Relaxed crystal structures

Ba2LuNbO6 (C2/m), relaxed in r2SCAN:
{"group": "C2/m", "cell": {"a": 10.269, "b": 5.929, "c": 5.931, "beta": 125.28}, "sites": [["Ba", "4i", 0.25, 0, 0.7499], ["Lu", "2a", 0, 0, 0], ["Nb", "2d", 0, 0.5, 0.5], ["O", "4i", 0.2619, 0, 0.2492], ["O", "8j", 0.0064, 0.2619, 0.2683]]}

LiLu2NbO6 (P21/c), relaxed in r2SCAN:
{"group": "P2_1/c", "cell": {"a": 5.247, "b": 5.522, "c": 9.332, "beta": 121.22}, "sites": [["Li", "2a", 0, 0, 0], ["Lu", "4e", 0.204, 0.0681, 0.7392], ["Nb", "2d", 0.5, 0, 0.5], ["O", "4e", 0.142, 0.1935, 0.4408], ["O", "4e", 0.2283, 0.7117, 0.4119], ["O", "4e", 0.4208, 0.0716, 0.2724]]}

LiLu2NbO6 (R3), relaxed in r2SCAN:
{"group": "R3", "cell": {"a": 5.461, "c": 14.573}, "sites": [["Lu", "3a", 0, 0, 0.141], ["Lu", "3a", 0, 0, 0.3581], ["Nb", "3a", 0, 0, 0.6437], ["Li", "3a", 0, 0, 0.8425], ["O", "9b", 0.2724, 0.9426, 0.2492], ["O", "9b", 0.707, -0.0135, 0.7408]]}

Lu2AgNbO6 (Pnnm), relaxed in r2SCAN:
{"group": "Pnnm", "cell": {"a": 5.443, "b": 5.584, "c": 8.841}, "sites": [["Ag", "2a", 0, 0, 0], ["Lu", "4f", 0, 0.5, 0.2085], ["Nb", "2b", 0, 0, 0.5], ["O", "4g", 0.1838, 0.3303, 0], ["O", "8h", 0.1517, 0.2055, 0.3388]]}

Lu2CuNbO6 (Pnnm), relaxed in r2SCAN:
{"group": "Pnnm", "cell": {"a": 5.418, "b": 5.228, "c": 9.105}, "sites": [["Cu", "2a", 0, 0, 0], ["Lu", "4f", 0, 0.5, 0.2039], ["Nb", "2b", 0, 0, 0.5], ["O", "4g", 0.1839, 0.3013, 0], ["O", "8h", 0.1568, 0.2126, 0.344]]}

Pb2InNbO6 (R3), relaxed in r2SCAN:
{"group": "R3", "cell": {"a": 5.817, "c": 14.249}, "sites": [["Pb", "3a", 0, 0, 0.28], ["Pb", "3a", 0, 0, 0.7717], ["In", "3a", 0, 0, 0.0087], ["Nb", "3a", 0, 0, 0.5081], ["O", "9b", 0.1227, 0.3634, 0.0791], ["O", "9b", 0.6712, 0.8788, 0.5756]]}
